Relaxed structures from a DFT study of these cases:
- an O vacancy near the interface of amorphous Al2O3 on amorphous InGaZnO4
- an O vacancy with added 2 H near the interface of amorphous Al2O3 on amorphous InGaZnO4

They can include metastable forms and reference structures, such as a clean host or a free molecule. Learned potentials proposed many of the starting structures, and made any amorphous part.

A periodic cell (Al52Ga20H2In20O157Zn20, charge +2), relaxed in r2SCAN:
271
Lattice="11 0 0 0 11 0 0 0 25.6374" pbc="T T T"
O 7.574 9.468 0.228
O 0.287 9.914 0.24
Ga 8.288 3.709 0.306
In 2.575 3.939 0.496
Zn 6.93 0.244 0.625
O 5.683 7.19 0.628
Zn 3.549 0.529 0.664
Ga 5.7 5.307 1.043
O 8.991 5.297 1.024
In 9.422 9.07 1.014
In 10.96 6.134 1.142
In 3.581 7.507 1.085
O 1.401 7.711 1.137
O 5.897 3.216 1.186
O 3.851 5.367 1.358
Zn 10.947 2.911 1.644
O 3.322 9.831 1.622
O 0.422 0.988 1.738
O 3.134 2.195 1.652
O 9.044 2.649 1.661
Zn 1.448 9.622 1.845
O 0.922 4.48 2.183
O 5.831 0.256 2.327
O 9.634 7.525 2.509
O 8.821 10.566 2.45
Ga 5.75 2.088 2.563
O 6.404 5.615 2.821
Zn 8.428 5.792 2.842
Ga 10.379 0.317 3.06
O 4.295 7.732 3.108
Ga 2.845 2.036 3.44
O 0.379 9.731 3.501
In 4.213 9.91 3.515
Zn 8.783 2.859 3.557
O 1.033 6.735 3.74
O 7.089 1.99 3.89
O 4.596 2.704 3.897
Zn 4.947 4.737 3.869
Ga 1.33 4.892 3.971
Ga 10.695 7.98 3.964
In 7.384 10.853 4.004
O 9.285 4.578 4.206
O 2.892 0.409 4.254
O 1.632 3.026 4.341
Zn 2.854 7.144 4.282
In 6.019 7.379 4.288
O 10.075 1.458 4.473
O 3.195 5.215 4.565
O 5.945 9.488 4.57
O 7.915 7.034 4.992
O 2.906 8.87 5.13
Zn 1.536 10.22 5.054
O 6.174 4.357 5.411
Ga 5.808 2.538 5.484
Zn 0.172 2.917 5.629
O 8.585 10.105 5.553
O 10.602 8.158 5.771
O 0.844 4.904 5.908
In 8.224 5.13 5.874
O 5.056 6.896 6.128
O 6.96 1.396 6.365
In 2.809 4.073 6.383
In 9.692 0.555 6.451
O 4.252 2.388 6.603
In 8.642 8.261 6.632
Zn 0.263 6.544 6.71
O 0.71 10.752 6.731
In 3.866 8.358 6.907
Zn 2.848 0.984 7.01
O 9.806 2.624 7.005
O 1.546 2.493 7.148
O 4.221 10.468 7.259
Zn 5.594 5.481 7.374
O 9.381 6.317 7.394
O 1.721 7.7 7.59
O 7.358 4.537 7.689
In 6.398 10.875 7.691
O 7.056 8.867 7.863
Ga 0.786 9.296 7.875
O 3.989 4.549 8.044
In 7.945 2.588 8.107
O 8.477 0.473 8.276
Ga 4.413 2.759 8.591
In 0.197 3.013 8.73
O 10.107 9.049 8.668
O 6.092 1.967 8.863
Zn 8.448 5.499 9.006
O 4.159 8.371 9.007
O 3.322 1.198 9.096
Ga 3.862 10.276 9.167
O 5.921 6.133 9.313
O 1.939 9.828 9.299
O 9.239 3.651 9.547
Zn 2.275 7.606 9.535
In 6.262 8.18 9.679
O 10.874 1.259 9.848
O 5.662 10.409 9.796
O 1.598 3.92 9.952
In 9.437 10.819 9.966
Zn 1.639 0.558 10.1
Ga 9.97 7.86 10.162
O 0.511 6.948 10.346
O 8.325 7.008 10.254
O 4.441 3.444 10.416
Ga 4.688 5.286 10.375
Zn 6.001 1.252 10.619
O 3.225 6.448 10.758
O 8.014 1.086 11.098
Ga 2.764 3.036 11.171
O 9.766 9.316 11.352
In 9.31 2.853 11.536
In 1.178 5.39 11.571
O 2.151 1.404 11.719
O 5.901 8.469 11.947
O 3.37 9.337 11.875
H 8.043 0.766 12.015
Zn 7.501 6.222 11.971
Ga 4.225 7.535 11.972
O 5.43 5.875 12.08
O 10.983 3.718 12.218
O 5.206 1.188 12.312
O 8.098 4.429 12.346
O 2.739 4.276 12.501
Zn 4.959 10.311 12.481
O 10.053 1.186 12.882
Ga 0.921 1.242 13.075
O 8.299 7.678 13.236
Ga 9.794 8.876 13.15
Ga 2.251 9.098 13.337
Zn 4.12 5.105 13.444
O 0.552 8.236 13.446
O 3.306 7.258 13.52
O 0.604 5.619 13.648
Ga 5.754 2.167 13.729
H 5.271 3.685 13.727
Ga 6.702 8.41 13.772
O 1.5 10.729 13.928
O 7.587 2.317 13.984
Al 0.177 3.973 14.003
Al 8.042 4.046 14.044
O 6.264 10.164 14.064
O 1.108 2.527 14.324
O 9.489 9.921 14.608
Al 0.647 6.956 14.698
O 9.588 3.779 14.82
In 9.269 1.074 14.865
O 7.426 5.463 14.962
O 3.117 9.206 15.073
O 5.748 7.578 15.219
Al 3.659 7.496 15.345
O 5.268 1.45 15.396
O 4.151 5.661 15.358
O 10.189 7.208 15.629
Al 1.966 10.419 15.673
Al 6.168 10.934 15.658
O 2 6.752 15.763
O 3.093 3.399 15.871
Al 5.84 5.708 15.854
Al 8.602 6.471 16.046
Al 1.443 2.499 16.096
O 0.71 4.252 16.142
Al 2.454 5.03 16.143
Al 9.835 8.96 16.091
O 7.81 0.274 16.233
O 2.287 0.981 16.324
O 8.174 8.239 16.319
O 10.577 1.857 16.45
O 0.486 9.634 16.373
Al 4.578 2.728 16.479
Al 9.905 3.569 16.674
O 5.794 4.055 16.681
O 5.519 9.744 16.777
Al 6.521 8.234 16.929
O 8.927 5.093 17.13
O 8.117 2.741 17.214
O 6.705 6.381 17.319
O 3.986 7.641 17.297
Al 7.318 4.237 17.592
O 2.738 10.126 17.687
Al 7.896 1.108 17.798
O 2.564 5.196 17.901
Al 4.208 9.293 17.867
O 4.295 1.927 17.988
O 1.55 2.557 18.082
Al 0.996 9.555 18.091
Al 2.634 1.022 18.179
Al 2.76 6.865 18.367
O 10.32 3.485 18.505
O 10.187 9.065 18.537
O 1.385 7.92 18.567
O 6.478 0.5 18.659
O 9.338 0.776 18.75
Al 10.894 1.767 18.667
Al 1.175 4.286 18.655
O 6.752 8.478 18.702
O 0.884 0.185 18.83
O 0.12 5.717 18.866
Al 7.216 6.758 19.129
Al 9.466 5.013 19.223
O 7.475 4.702 19.293
O 8.95 6.799 19.298
Al 10.704 7.404 19.265
Al 5.115 1.473 19.516
O 4.566 9.315 19.642
Al 9.488 10.266 19.658
Al 6.389 9.939 19.81
O 3.337 0.833 19.918
O 3.474 6.731 19.977
O 5.963 6.357 20.323
O 1.873 4.236 20.363
O 0.451 1.897 20.457
O 5.999 2.775 20.461
O 8.003 10.15 20.515
Al 0.985 0.179 20.723
Al 6.16 4.596 20.781
Al 4.869 7.733 20.762
O 2.05 9.72 20.837
O 5.583 0.32 20.907
O 9.777 4.691 20.947
O 0.107 7.443 20.997
Al 3.747 10.401 20.979
Al 2.959 5.457 21.078
O 10.453 10.348 21.084
Al 1.3 2.982 21.489
O 6.229 8.743 21.462
O 4.391 4.552 21.637
Al 6.613 1.641 21.825
Al 0.07 5.759 21.823
Al 1.659 8.153 21.77
O 3.633 8.283 22.004
Al 7.606 9.599 22.147
O 8.275 2.326 22.243
O 1.842 6.279 22.172
O 7.196 4.841 22.29
Al 8.877 4.175 22.393
O 1.009 0.453 22.535
O 2.697 2.449 22.508
O 0.446 3.968 22.645
O 3.865 10.921 22.772
Al 4.151 3.355 22.922
Al 10.618 10.227 22.873
O 7.013 0.093 23.023
O 9.073 9.063 23.002
O 5.615 2.376 23.133
O 9.8 5.914 23.103
Al 2.474 0.85 23.309
O 0.777 8.845 23.274
O 5.037 6.452 23.565
Al 4.156 7.923 23.632
Al 6.583 5.753 23.69
Al 5.358 10.839 23.734
Al 9.29 7.441 23.761
Al 8.713 1.703 23.86
O 10.011 0.522 24.192
O 9.315 3.521 24.204
O 7.59 7.149 24.197
O 5.375 9.133 24.243
Al 0.095 3.945 24.337
O 4.07 3.478 24.694
O 2.848 8.056 24.776
O 2.146 0.55 24.972
Al 5.722 2.651 25.02
Al 1.063 8.393 25.007
O 6.677 4.593 25.079
O 5.201 0.812 25.232
O 7.514 1.944 25.176
O 1.021 5.152 25.207
O 10.288 7.654 25.222
Al 6.563 8.218 25.185
O 0.576 2.592 25.366
Al 0.444 0.754 25.503

A periodic cell (Al52Ga20H2In20O157Zn20, charge +2), relaxed in r2SCAN:
271
Lattice="11 0 0 0 11 0 0 0 25.6374" pbc="T T T"
Ga 8.32 3.696 0.239
O 7.568 9.443 0.225
O 0.28 9.877 0.247
In 2.592 3.923 0.476
Zn 6.939 0.216 0.663
Zn 3.543 0.5 0.667
O 5.7 7.144 0.651
Ga 5.708 5.262 1.047
O 8.989 5.285 0.991
In 9.407 9.051 1.036
In 10.96 6.104 1.125
In 3.578 7.471 1.096
O 1.391 7.68 1.143
O 5.845 3.202 1.166
O 3.861 5.326 1.387
O 9.116 2.617 1.537
O 3.05 2.172 1.617
Zn 0.021 2.859 1.602
O 3.341 9.78 1.607
O 0.425 0.932 1.739
Zn 1.462 9.604 1.85
O 0.91 4.456 2.182
O 5.831 0.253 2.36
O 9.583 7.492 2.534
O 8.788 10.568 2.452
Ga 5.796 2.087 2.558
Zn 8.438 5.755 2.798
O 6.408 5.539 2.868
Ga 10.365 0.262 3.062
O 4.277 7.661 3.11
Ga 2.779 1.994 3.405
Zn 8.873 2.801 3.41
O 0.373 9.683 3.51
In 4.263 9.854 3.495
O 1.025 6.713 3.724
O 7.16 2.091 3.811
O 4.543 2.643 3.84
Zn 4.866 4.665 3.824
Ga 1.303 4.874 3.966
Ga 10.681 7.941 3.962
O 2.878 0.342 4.15
O 9.309 4.524 4.149
In 7.345 10.896 4.091
Zn 2.837 7.126 4.292
In 6.008 7.271 4.304
O 1.615 3.01 4.375
O 10.107 1.448 4.454
O 6.025 9.334 4.459
O 3.157 5.191 4.569
Zn 1.575 10.186 5.033
O 2.935 8.839 5.144
O 7.842 6.803 5.195
Ga 5.581 2.374 5.464
O 5.998 4.193 5.468
O 8.72 10.052 5.467
Zn 0.098 2.956 5.644
In 8.034 4.763 5.706
O 10.532 8.038 5.764
O 6.481 0.861 5.887
O 0.79 4.928 5.924
O 5.008 6.851 6.15
In 9.729 0.557 6.421
In 2.749 4.067 6.382
O 4.062 2.333 6.591
In 8.583 8.233 6.575
O 0.788 10.77 6.731
Zn 0.283 6.561 6.772
In 3.856 8.338 6.95
O 9.656 2.652 6.968
Zn 2.682 0.958 7.11
O 1.432 2.544 7.181
O 4.099 10.435 7.333
Zn 5.588 5.427 7.35
O 7.421 4.495 7.641
O 1.706 7.77 7.65
In 6.31 10.847 7.652
O 7.042 8.85 7.849
O 9.588 6.651 7.934
O 3.974 4.537 8.021
Ga 0.842 9.399 7.976
O 8.39 0.451 8.076
In 8.05 2.588 8.448
Ga 4.375 2.75 8.546
O 6.053 1.931 8.615
In 0.185 3.128 8.766
O 10.183 9.226 8.819
O 3.291 1.236 9.138
Zn 8.195 5.557 9.071
O 4.209 8.358 9.064
Ga 3.868 10.282 9.243
O 6.033 6.074 9.316
O 1.98 9.854 9.407
O 9.335 3.904 9.582
Ga 9.989 7.507 9.573
Zn 2.299 7.651 9.601
O 10.85 1.261 9.665
In 6.306 8.193 9.701
O 5.682 10.444 9.816
In 9.31 10.901 9.884
O 1.666 3.949 9.958
Zn 1.576 0.615 10.11
O 8.298 7.182 10.326
O 4.534 3.433 10.384
Ga 4.752 5.284 10.4
O 0.528 7.015 10.396
Zn 6.102 1.322 10.546
O 8.057 1.54 10.545
O 3.275 6.443 10.759
Ga 2.843 3.034 11.139
In 9.226 2.907 11.562
In 1.228 5.404 11.553
O 2.15 1.442 11.718
O 9.669 10.071 11.784
O 3.417 9.356 11.875
Zn 7.559 6.312 12.016
Ga 4.258 7.545 11.989
O 5.935 8.477 11.965
O 5.462 5.895 12.093
O 10.951 3.749 12.163
H 9.822 0 12.288
O 5.282 1.226 12.251
O 8.1 4.513 12.393
Zn 5.033 10.348 12.419
O 2.79 4.27 12.474
O 10.103 1.231 12.92
Ga 0.991 1.302 13.123
Ga 9.807 8.91 13.244
O 8.331 7.735 13.274
Ga 2.281 9.12 13.328
O 0.565 8.259 13.443
Zn 4.15 5.09 13.456
O 3.307 7.279 13.518
Ga 5.823 2.168 13.697
H 5.323 3.692 13.711
O 0.676 5.622 13.66
Ga 6.717 8.451 13.799
Al 0.141 4.001 13.909
O 1.526 10.757 13.928
O 7.647 2.368 14.007
Al 8.06 4.102 14.084
O 6.263 10.195 14.071
O 1.108 2.622 14.345
Al 0.672 6.978 14.699
O 9.529 9.931 14.74
O 9.629 3.898 14.843
In 9.252 1.058 14.903
O 7.438 5.507 14.992
O 3.147 9.229 15.064
O 5.76 7.601 15.229
Al 3.674 7.517 15.346
O 5.274 1.474 15.361
O 4.166 5.68 15.354
O 10.226 7.218 15.653
Al 1.997 10.435 15.669
Al 6.15 10.953 15.664
O 2.018 6.769 15.773
O 3.094 3.42 15.876
Al 5.846 5.732 15.874
Al 1.437 2.526 16.126
Al 8.644 6.479 16.053
Al 2.478 5.054 16.166
Al 9.876 8.959 16.234
O 7.779 0.3 16.251
O 2.29 1.003 16.314
O 10.57 1.882 16.417
O 0.738 4.267 16.361
O 8.193 8.219 16.357
O 0.562 9.617 16.376
Al 4.586 2.742 16.46
Al 9.918 3.59 16.7
O 5.802 4.064 16.668
O 5.536 9.753 16.789
Al 6.537 8.238 16.947
O 8.117 2.759 17.223
O 8.924 5.108 17.159
O 3.991 7.665 17.301
O 6.67 6.386 17.357
Al 7.312 4.254 17.602
O 2.776 10.158 17.696
Al 7.893 1.128 17.812
O 2.622 5.218 17.919
Al 4.234 9.306 17.884
O 4.314 1.93 17.969
O 1.552 2.529 18.109
Al 1.049 9.564 18.085
Al 2.655 1.034 18.177
Al 2.78 6.885 18.38
O 10.164 9.058 18.431
O 10.306 3.469 18.531
Al 1.165 4.303 18.559
O 1.396 7.933 18.587
O 6.484 0.505 18.674
O 9.346 0.769 18.74
Al 10.903 1.768 18.715
O 6.759 8.488 18.719
O 0.881 0.166 18.844
O 0.11 5.725 18.831
Al 7.214 6.763 19.148
Al 9.466 5.016 19.226
O 7.47 4.709 19.305
O 8.951 6.809 19.32
Al 10.709 7.398 19.254
Al 5.123 1.48 19.51
Al 9.493 10.247 19.627
O 4.576 9.32 19.658
Al 6.397 9.943 19.824
O 3.357 0.845 19.911
O 3.482 6.745 19.989
O 1.859 4.24 20.319
O 5.968 6.363 20.35
O 0.446 1.867 20.484
O 6.001 2.776 20.457
O 8.02 10.145 20.514
Al 0.987 0.15 20.732
Al 6.159 4.594 20.783
Al 4.871 7.735 20.783
O 2.079 9.714 20.841
O 5.591 0.322 20.912
O 9.78 4.686 20.945
O 0.122 7.434 20.982
Al 3.764 10.42 20.98
Al 2.952 5.444 21.052
O 10.468 10.285 21.055
Al 1.313 2.99 21.456
O 6.232 8.752 21.474
O 4.382 4.538 21.622
Al 6.61 1.636 21.819
Al 0.075 5.75 21.82
Al 1.678 8.135 21.769
O 3.636 8.258 22.026
Al 7.62 9.59 22.149
O 8.274 2.301 22.228
O 1.847 6.262 22.162
O 7.198 4.82 22.291
Al 8.879 4.15 22.382
O 1.004 0.405 22.54
O 2.692 2.423 22.491
O 0.465 3.963 22.626
O 3.877 10.912 22.775
Al 4.145 3.336 22.904
Al 10.619 10.182 22.862
O 7.026 0.08 23.035
O 9.08 9.034 22.995
O 5.611 2.36 23.125
O 9.806 5.901 23.1
Al 2.468 0.824 23.307
O 0.779 8.806 23.275
O 5.039 6.422 23.586
Al 4.152 7.889 23.649
Al 6.588 5.731 23.691
Al 5.364 10.809 23.747
Al 8.691 1.644 23.841
Al 9.289 7.419 23.767
O 9.999 0.476 24.179
O 9.328 3.488 24.169
O 7.589 7.129 24.197
Al 0.113 3.897 24.313
O 5.367 9.103 24.261
O 4.07 3.464 24.673
O 2.841 8.006 24.789
O 2.147 0.488 24.965
Al 5.718 2.622 25.009
Al 1.058 8.364 25.014
O 6.693 4.568 25.075
O 5.202 0.787 25.242
O 7.504 1.925 25.163
O 1.022 5.105 25.203
O 10.278 7.63 25.234
Al 6.559 8.184 25.197
O 0.592 2.535 25.322
Al 0.44 0.704 25.489

A periodic cell (Al52Ga20H2In20O157Zn20, charge +4), relaxed in r2SCAN:
271
Lattice="11 0 0 0 11 0 0 0 25.6374" pbc="T T T"
O 7.577 9.476 0.243
O 0.283 9.912 0.245
Ga 8.316 3.736 0.288
In 2.607 3.949 0.513
O 5.666 7.188 0.616
Zn 6.954 0.248 0.696
Zn 3.566 0.524 0.692
O 8.975 5.326 1.038
In 9.418 9.082 1.046
Ga 5.718 5.314 1.054
In 10.951 6.137 1.121
In 3.58 7.512 1.138
O 1.406 7.714 1.146
O 5.877 3.251 1.158
O 3.866 5.371 1.397
O 9.121 2.668 1.603
Zn 0.022 2.91 1.637
O 0.441 0.978 1.75
O 3.112 2.176 1.681
O 3.318 9.869 1.724
Zn 1.444 9.63 1.845
O 0.935 4.512 2.187
O 5.827 0.289 2.399
Ga 5.756 2.133 2.538
O 9.636 7.524 2.531
O 8.782 10.606 2.469
O 6.412 5.634 2.849
Zn 8.425 5.815 2.866
Ga 10.354 0.337 3.057
O 4.3 7.756 3.175
Ga 2.846 2.024 3.473
Zn 8.84 2.937 3.477
O 0.36 9.735 3.496
In 4.243 9.935 3.6
O 7.131 2.178 3.784
O 1.094 6.783 3.786
O 4.588 2.743 3.867
Zn 4.954 4.766 3.858
Ga 1.368 4.937 3.957
Ga 10.7 7.972 3.971
In 7.369 10.957 4.101
O 9.324 4.616 4.241
O 1.655 3.066 4.355
Zn 2.896 7.19 4.416
In 6.014 7.401 4.386
O 2.893 0.448 4.455
O 10.089 1.488 4.472
O 3.223 5.253 4.59
O 5.973 9.492 4.644
Zn 1.495 10.061 5.048
O 7.902 7.019 5.089
O 3 8.898 5.299
Ga 5.806 2.524 5.401
O 6.134 4.358 5.501
O 8.698 10.068 5.53
Zn 0.113 2.974 5.595
O 10.689 8.18 5.786
O 6.74 1.038 5.914
O 0.846 4.908 5.914
In 8.229 5.085 5.915
In 2.801 4.037 6.322
O 5.088 6.947 6.287
In 9.787 0.537 6.436
O 4.208 2.318 6.496
Zn 2.812 0.895 6.644
Zn 0.277 6.549 6.672
In 8.69 8.291 6.662
O 0.815 10.733 6.753
O 9.797 2.585 7.044
O 1.552 2.45 7.092
In 3.941 8.407 7.126
Zn 5.612 5.365 7.362
O 9.404 6.357 7.386
O 4.218 10.509 7.544
In 6.386 10.884 7.529
O 1.816 7.678 7.67
O 7.45 4.426 7.752
Ga 0.872 9.302 7.941
O 3.97 4.467 8.006
O 7.072 8.953 7.998
O 8.459 0.432 8.144
In 8.085 2.558 8.43
Ga 4.411 2.676 8.399
O 6.07 1.816 8.541
O 10.165 9.036 8.646
In 0.293 2.989 8.672
Zn 8.572 5.513 8.976
O 3.224 1.444 9.319
O 5.971 6.026 9.281
O 1.979 9.878 9.346
O 4.277 8.474 9.357
Zn 2.282 7.204 9.474
Ga 3.848 10.414 9.453
O 9.52 3.844 9.555
In 6.395 8.005 9.704
O 10.741 1.305 9.891
O 1.722 3.854 9.973
In 9.208 10.909 10
Zn 1.448 0.514 10.088
Ga 10.06 7.875 10.127
O 8.398 7.02 10.243
O 4.727 3.308 10.367
O 0.535 6.821 10.389
Ga 4.941 5.167 10.504
Zn 5.978 1.639 10.569
O 7.939 1.596 10.605
O 5.267 10.855 10.582
O 3.352 6.301 10.813
Ga 2.968 2.754 10.879
O 9.778 9.369 11.288
In 9.346 2.868 11.473
In 1.188 5.14 11.545
O 2.066 1.335 11.721
Ga 4.03 7.888 11.679
O 5.86 8.188 11.811
O 3.222 9.557 11.925
Zn 7.6 6.222 11.983
O 5.753 5.426 12.154
O 0.121 3.398 12.324
O 8.444 4.53 12.384
O 2.97 4.016 12.536
Zn 4.708 10.856 12.512
O 9.867 1.133 12.886
Ga 0.711 1.253 12.934
O 4.524 1.704 13.011
Ga 9.718 8.866 13.065
Zn 4.16 5.452 13.225
O 8.205 7.761 13.179
Ga 2.095 9.228 13.328
H 6.309 2.503 13.358
O 3.477 7.311 13.371
O 0.505 8.207 13.356
O 0.573 5.52 13.53
Ga 6.527 8.441 13.593
Ga 3.202 2.623 13.792
O 6.089 10.206 13.929
O 7.029 2.653 14.005
Al 8.007 4.123 14
O 1.321 10.801 13.981
Al 0.167 3.9 14.087
O 1.332 2.434 14.266
Al 0.617 6.895 14.56
O 9.52 9.84 14.579
O 9.512 3.573 14.799
In 9.325 0.904 14.87
O 7.447 5.518 14.94
H 6.146 2.043 15.028
O 3.024 9.214 15.001
Al 3.675 7.531 15.238
O 5.752 7.619 15.176
O 4.181 5.66 15.254
O 5.494 1.538 15.641
O 3.265 3.34 15.61
O 2.018 6.719 15.562
O 10.195 7.129 15.553
Al 6.152 10.888 15.565
Al 1.926 10.416 15.71
Al 5.856 5.77 15.814
O 0.815 4.189 15.894
Al 2.509 5.036 15.992
Al 9.885 8.88 16.031
Al 1.347 2.42 16.148
Al 8.591 6.466 16.073
O 7.808 0.243 16.156
O 2.344 0.996 16.306
O 10.587 1.816 16.361
O 8.245 8.242 16.36
O 0.461 9.631 16.414
Al 4.656 2.783 16.592
Al 9.717 3.421 16.684
O 5.779 4.144 16.721
O 5.514 9.735 16.727
Al 6.573 8.266 16.906
O 8.916 5.026 17.074
O 8.043 2.694 17.188
O 3.965 7.625 17.219
O 6.759 6.415 17.279
Al 7.309 4.245 17.606
O 2.736 10.112 17.65
Al 7.851 1.044 17.775
O 2.572 5.148 17.76
Al 4.212 9.264 17.843
O 1.53 2.567 18.024
O 4.233 2.021 18.066
Al 1.002 9.524 18.14
Al 2.633 1.001 18.209
Al 2.793 6.816 18.322
O 10.276 3.424 18.454
O 1.405 7.854 18.501
O 6.428 0.478 18.628
O 10.247 9.043 18.631
O 9.331 0.737 18.7
Al 1.226 4.276 18.66
O 6.772 8.493 18.68
O 0.909 0.203 18.818
Al 10.876 1.748 18.752
O 0.137 5.657 18.837
Al 7.242 6.778 19.118
Al 9.476 4.973 19.237
O 8.981 6.762 19.243
O 7.507 4.68 19.29
Al 10.734 7.361 19.259
Al 5.101 1.461 19.555
O 4.563 9.28 19.615
Al 9.486 10.249 19.681
Al 6.378 9.925 19.821
O 3.329 0.783 19.925
O 3.497 6.683 19.934
O 1.934 4.208 20.333
O 5.983 6.34 20.288
O 0.48 1.906 20.465
O 6.018 2.757 20.464
O 7.995 10.165 20.514
Al 1.01 0.171 20.743
Al 6.173 4.582 20.789
Al 4.885 7.705 20.756
O 2.027 9.68 20.792
O 5.581 0.298 20.903
O 9.806 4.662 20.951
O 0.122 7.405 20.983
Al 3.744 10.332 21.003
Al 2.989 5.446 21.081
O 10.45 10.396 21.097
O 6.244 8.727 21.429
Al 1.342 2.984 21.503
O 4.414 4.536 21.63
Al 6.63 1.622 21.842
Al 0.086 5.749 21.85
Al 1.652 8.139 21.772
O 3.646 8.307 21.979
O 1.872 6.277 22.16
Al 7.606 9.594 22.152
O 8.286 2.325 22.255
O 7.207 4.848 22.283
Al 8.88 4.176 22.404
O 1.05 0.438 22.535
O 2.726 2.436 22.508
O 0.502 3.991 22.644
O 3.88 10.904 22.78
Al 4.171 3.352 22.931
Al 10.624 10.233 22.887
O 7.012 0.086 23.018
O 9.084 9.063 22.992
O 5.624 2.361 23.139
O 9.796 5.921 23.094
Al 2.502 0.841 23.33
O 0.782 8.835 23.269
O 5.04 6.465 23.492
Al 4.16 7.935 23.631
Al 6.584 5.769 23.681
Al 9.291 7.447 23.77
Al 5.37 10.843 23.76
Al 8.736 1.71 23.876
O 10.036 0.528 24.188
O 9.354 3.524 24.194
O 7.587 7.166 24.195
O 5.39 9.131 24.236
Al 0.138 3.929 24.337
O 4.082 3.483 24.695
O 2.864 8.068 24.794
O 2.171 0.515 24.987
Al 5.741 2.654 25.021
Al 1.073 8.395 25.015
O 6.697 4.612 25.065
O 7.53 1.956 25.184
O 1.037 5.149 25.21
O 10.288 7.661 25.23
Al 6.569 8.227 25.2
O 5.222 0.811 25.263
O 0.63 2.578 25.354
Al 0.467 0.746 25.513
